Relaxed surfaces of ErAl3C3 (P63/mmc)

Miller indices refer to the conventional cell with roughly a = 3.4 Å, c = 17.2 Å. A slab's termination, or an adsorbate's site, needn't be the most stable one. Unless it was free, the lattice is the bulk crystal's, which may come from another functional.

A (10-12) slab (24 Al, 24 C and 8 Er atoms), relaxed in r2SCAN:
56
Lattice="3.4044 0 0 0 18.1543 0 0 0 26.3374" pbc="T T F"
C 1.702 1.308 8.048
Al 0 10.911 8.046
Al 1.702 3.23 8.517
C 1.702 10.046 8.584
C 0 12.757 8.585
Al 0 1.473 8.894
Er 0 8.09 8.922
Er 1.702 17.39 9.039
C 0 3.508 9.401
C 1.702 6.514 9.435
Al 1.702 12.268 9.398
Al 0 14.435 9.431
Al 0 5.41 9.878
C 1.702 15.119 10.31
C 0 0.086 10.449
Al 1.702 9.901 10.693
C 0 8.932 11.307
C 1.702 11.81 11.343
Al 0 3.157 11.369
Al 1.702 0.642 11.593
Er 1.702 7.076 11.717
Er 0 16.273 11.798
Al 1.702 13.702 11.944
C 1.702 2.521 12.202
C 0 5.259 12.169
Al 0 11.505 12.269
Al 1.702 4.393 12.977
C 0 14.076 13.091
C 1.702 17.445 13.247
Al 0 8.974 13.36
Al 1.702 1.862 14.068
C 0 10.845 14.135
C 1.702 8.107 14.169
Al 0 17.818 14.394
Er 1.702 15.248 14.539
Er 0 6.29 14.62
Al 0 12.724 14.744
C 0 1.557 14.994
C 1.702 4.434 15.03
Al 1.702 10.209 14.968
Al 0 3.465 15.644
C 1.702 13.281 15.889
C 0 16.402 16.028
Al 1.702 7.956 16.46
Al 0 1.098 16.939
C 0 6.852 16.902
C 1.702 9.859 16.937
Al 1.702 17.085 16.906
Er 0 14.13 17.299
Er 1.702 5.276 17.415
Al 1.702 11.894 17.443
C 1.702 0.61 17.753
C 0 3.32 17.754
Al 0 10.137 17.82
Al 1.702 2.455 18.292
C 0 12.058 18.289

A (0001) slab (6 Al, 6 C and 2 Er atoms), relaxed in r2SCAN with the first 6 atoms held:
14
Lattice="3.4044 0 0 -1.7022 2.9483 0 0 0 30.4459" pbc="T T F"
Er 0 0 11.932
C 1.702 0.983 13.512
Al 0 1.966 14.221
Al 1.702 0.983 16.225
C 0 1.966 16.225
Al 0 1.966 18.229
Al 0 1.966 7.458
C 1.702 0.983 7.621
Al 1.702 0.983 9.613
C 0 1.966 10.453
C 1.702 0.983 18.973
Er 0 0 20.48
C 0 1.966 22.291
Al 1.702 0.983 22.738

A (0001) slab (12 Al, 12 C and 4 Er atoms), relaxed in r2SCAN:
28
Lattice="3.4044 0 0 0 5.8965 0 0 0 32.45" pbc="T T F"
Er 0 5.709 7.939
C 1.702 0.874 9.049
C 0 4.005 9.458
Al 0 2.031 9.781
Al 1.702 4.849 10.005
Al 0 3.916 11.76
C 0 1.942 11.87
C 1.702 4.901 11.982
Al 1.702 0.967 12.07
Al 0 2.012 13.914
Al 1.702 4.858 13.942
C 1.702 0.991 14.574
C 0 3.916 14.728
Er 0 0 16.192
Er 1.702 2.948 16.258
C 1.702 4.929 17.722
C 0 1.957 17.876
Al 1.702 0.937 18.536
Al 0 3.987 18.508
Al 0 1.981 20.38
C 0 3.944 20.468
C 1.702 1.006 20.58
Al 1.702 4.929 20.69
Al 0 3.996 22.445
Al 1.702 0.917 22.669
C 1.702 4.839 22.992
C 0 2.074 23.401
Er 1.702 3.136 24.511

A (11-22) slab (42 Al, 42 C and 14 Er atoms), relaxed in r2SCAN:
98
Lattice="5.8965 0 0 0 17.5042 0 0 0 26.9678" pbc="T T F"
Er 0.205 0.108 7.706
C 1.936 1.385 8.035
C 0.848 10.553 8.203
Al 3.602 2.327 8.255
Al 4.865 11.021 8.275
C 3.838 4.204 8.482
Al 0.909 12.491 8.516
C 4.911 12.984 8.469
Al 1.935 4.641 8.678
C 0.924 15.848 9.037
Al 3.881 6.031 9.093
C 1.984 6.631 9.117
Al 5.139 14.763 9.072
Er 0.194 8.532 9.158
Er 2.925 17.18 9.363
C 4.905 1.295 9.542
C 3.951 10.051 9.71
Al 1.041 1.947 9.761
Al 2.035 10.641 9.792
Al 4.886 3.67 10.087
C 1.996 12.666 10.147
C 0.922 3.881 10.164
Al 3.942 12.558 10.153
Al 1.974 14.626 10.421
Al 0.895 5.864 10.618
C 4.933 6.623 10.677
C 3.93 15.338 10.654
Er 3.013 8.126 10.845
Er 5.876 16.869 11.012
C 1.96 0.817 11.269
C 1.027 9.526 11.251
Al 5.013 10.352 11.426
Al 3.85 1.585 11.48
C 3.914 3.543 11.81
C 4.954 12.316 11.834
Al 1.95 3.766 11.866
Al 1.018 12.562 11.864
Al 3.952 5.516 12.188
Al 4.885 14.27 12.209
C 0.991 14.883 12.328
C 1.954 6.094 12.376
Er 0.013 7.796 12.626
Er 2.931 16.484 12.695
C 3.956 9.295 12.941
C 4.906 0.572 12.956
Al 0.975 1.269 13.032
Al 2.005 10.017 12.999
C 0.971 3.217 13.484
Al 4.905 3.217 13.484
C 1.994 11.969 13.484
Al 3.961 11.969 13.484
Al 0.975 5.166 13.936
C 4.906 5.863 14.012
Al 2.005 13.922 13.968
C 3.956 14.643 14.027
Er 2.931 7.455 14.272
Er 0.013 16.143 14.342
C 1.954 0.341 14.592
C 0.991 9.056 14.639
Al 3.952 0.919 14.78
Al 4.885 9.669 14.758
Al 1.95 2.668 15.102
Al 1.018 11.377 15.104
C 4.954 11.623 15.133
C 3.914 2.892 15.158
Al 3.85 4.85 15.488
Al 5.013 13.587 15.542
C 1.96 5.618 15.699
C 1.027 14.413 15.717
Er 5.876 7.07 15.955
Er 3.013 15.813 16.122
Al 0.895 0.57 16.35
C 3.93 8.601 16.314
C 4.933 17.316 16.291
Al 1.974 9.313 16.546
C 0.922 2.554 16.803
C 1.996 11.273 16.821
Al 3.942 11.381 16.815
Al 4.886 2.765 16.881
Al 1.041 4.488 17.207
Al 2.035 13.298 17.175
C 3.951 13.888 17.258
C 4.905 5.139 17.425
Er 2.925 6.759 17.605
Er 0.194 15.407 17.81
Al 3.881 0.403 17.875
C 0.924 8.091 17.931
Al 5.139 9.176 17.896
C 1.984 17.308 17.85
Al 1.935 1.793 18.289
C 3.838 2.231 18.485
C 4.911 10.955 18.498
Al 0.909 11.448 18.452
Al 3.602 4.108 18.713
Al 4.865 12.918 18.693
C 0.848 13.386 18.765
C 1.936 5.05 18.932
Er 0.205 6.327 19.261

A (21-32) slab (60 Al, 60 C and 20 Er atoms), relaxed in r2SCAN with the first 52 atoms held:
140
Lattice="9.0071 0 0 -2.5735 17.314 0 0 0 26.2926" pbc="T T F"
Al 1.287 3.779 11.304
C 6.434 9.697 11.324
C 4.504 12.436 11.304
Al 3.217 1.743 11.415
Er -0.643 8.083 11.489
Er 2.573 16.74 11.489
Al 4.504 14.423 11.562
C 3.217 3.731 11.673
C 1.287 6.47 11.654
Al 6.434 12.388 11.673
Al 3.217 5.718 11.931
C 6.434 15.079 12.022
C 7.077 0.944 12.06
Al 1.287 10.305 12.152
Al 7.077 3.635 12.41
C 3.217 9.554 12.429
C 1.287 12.292 12.41
Al 0 1.6 12.52
Er 5.147 7.94 12.594
Er -0.643 16.597 12.594
Al 1.287 14.28 12.668
C 0 3.587 12.778
C 7.077 6.326 12.759
Al 3.217 12.244 12.778
Al 0 5.575 13.036
C 3.217 14.935 13.127
C 3.86 0.801 13.165
Al 7.077 10.161 13.257
Al 3.86 3.492 13.515
C 0 9.41 13.534
C 7.077 12.149 13.515
Al 5.79 1.457 13.625
Er 1.93 7.796 13.699
Er 5.147 16.453 13.699
Al -1.93 14.136 13.773
C 5.79 3.444 13.883
C 3.86 6.183 13.864
Al 0 12.101 13.883
Al 5.79 5.431 14.141
C 0 14.792 14.232
C 0.643 0.657 14.27
Al 3.86 10.018 14.362
Al 0.643 3.348 14.62
C 5.79 9.267 14.639
C 3.86 12.005 14.62
Al 2.573 1.313 14.73
Er 7.72 7.653 14.804
Er 1.93 16.31 14.804
Al 3.86 13.993 14.878
C 2.573 3.301 14.988
C 0.643 6.039 14.969
Al 5.79 11.958 14.988
C 2.041 1.768 7.909
Al 5.454 10.941 7.923
C 5.261 12.869 7.983
Al 1.942 3.786 8.061
Er -0.123 8.363 8.112
C 7.087 9.936 8.072
Er 6.023 0.154 8.243
Al 3.815 2.285 8.395
C 3.843 4.197 8.351
C 1.792 6.97 8.427
Al -1.908 13.225 8.523
Al 5.183 14.717 8.456
Al 3.456 6.035 8.632
C -1.958 15.286 8.849
C 7.629 1.554 8.954
Al 2.038 10.782 8.991
C 3.931 10.196 9.137
C 1.988 12.703 9.142
Er -0.147 17.052 9.101
Al 0.589 1.938 9.19
Al 7.692 3.589 9.201
Er 5.814 8.382 9.237
C 0.557 3.981 9.438
Al 3.931 12.392 9.383
C 7.731 6.917 9.51
Al 2.039 14.53 9.6
Al 0.557 5.99 9.67
C 3.81 15.552 9.677
C 4.566 1.087 9.805
Al -1.306 10.584 9.845
Al 4.506 4.276 10.208
C 0.654 9.914 10.162
C -1.243 12.571 10.23
Er 2.561 8.208 10.253
Er 5.842 16.871 10.358
Al 6.328 1.901 10.458
C 4.494 6.495 10.457
Al 0.653 12.347 10.54
C 6.388 3.894 10.581
Al -1.201 14.546 10.566
Al 6.526 5.895 10.761
C 1.29 1.012 10.934
C 0.684 15.281 10.908
Al 4.529 10.438 11.102
Al 2.548 5.298 15.19
C 6.393 0.456 15.385
C 5.787 14.724 15.358
Al 0.551 9.841 15.531
Al 8.278 1.19 15.726
C 0.689 11.842 15.711
Al 6.424 3.389 15.752
C 2.583 9.241 15.836
Al 0.749 13.835 15.835
Er -1.339 16.179 15.935
Er 4.516 7.528 16.04
C 8.32 3.165 16.063
C 6.423 5.822 16.13
Al 2.571 11.46 16.085
Al -0.624 5.152 16.448
C 2.511 14.649 16.488
C 3.267 0.184 16.616
Al 6.52 9.746 16.622
Al 5.038 1.206 16.693
C -0.654 8.819 16.782
Al 3.146 3.344 16.91
C 6.52 11.755 16.855
Er 1.263 7.354 17.055
Al -0.615 12.147 17.091
Al 6.488 13.798 17.103
C 5.089 3.033 17.151
C 3.146 5.54 17.156
Er 4.651 15.998 17.191
Al 5.039 4.954 17.302
C -0.552 14.182 17.339
C 0.028 0.45 17.443
Al 3.621 9.701 17.661
Al 1.894 1.019 17.836
Al -0.023 2.511 17.77
C 5.285 8.766 17.865
C 3.234 11.539 17.941
Al 3.262 13.451 17.897
Er 1.054 15.582 18.049
C -0.01 5.8 18.221
Er 7.2 7.373 18.18
Al 5.135 11.95 18.232
C 1.816 2.867 18.309
Al 1.623 4.795 18.37
C 5.036 13.969 18.384

A (10-10) slab (24 Al, 24 C and 8 Er atoms), relaxed in r2SCAN:
56
Lattice="3.4044 0 0 0 17.17 0 0 0 27.0731" pbc="T T F"
Er 0 8.548 7.748
C 1.702 7.299 8.589
C 1.702 12.866 8.728
Al 1.702 3.805 8.766
Al 1.702 14.783 8.797
C 1.702 1.868 8.918
Al 1.702 11.007 8.953
C 0 4.39 9.492
Al 0 6.327 9.458
C 0 10.069 9.565
C 0 15.391 9.631
Al 0 2.235 9.699
Al 0 13.091 9.671
Er 1.702 0.022 10.387
Er 1.702 8.514 10.684
Al 0 4.544 11.491
C 0 6.915 11.545
C 0 1.477 11.592
Al 0 10.873 11.572
C 0 12.852 11.652
Al 0 14.855 11.673
Al 1.702 2.29 12.422
C 1.702 4.289 12.471
C 1.702 10.228 12.545
Al 1.702 6.29 12.615
Al 1.702 12.688 12.628
C 1.702 15.633 12.566
Er 0 0.032 13.434
Er 0 8.617 13.639
Al 1.702 4.103 14.445
C 1.702 1.643 14.529
C 1.702 7.048 14.507
Al 1.702 14.875 14.458
C 1.702 12.874 14.602
Al 1.702 10.875 14.651
C 0 4.267 15.421
Al 0 6.27 15.4
Al 0 2.288 15.501
C 0 10.062 15.481
C 0 15.5 15.528
Al 0 13.129 15.582
Er 1.702 17.099 16.389
Er 1.702 8.607 16.686
Al 0 4.506 17.402
C 0 6.806 17.442
Al 0 10.82 17.374
C 0 1.484 17.508
C 0 12.975 17.581
Al 0 14.912 17.615
Al 1.702 2.422 18.12
C 1.702 10.453 18.155
C 1.702 4.281 18.346
Al 1.702 6.198 18.276
Al 1.702 12.39 18.307
C 1.702 15.884 18.484
Er 0 17.133 19.325
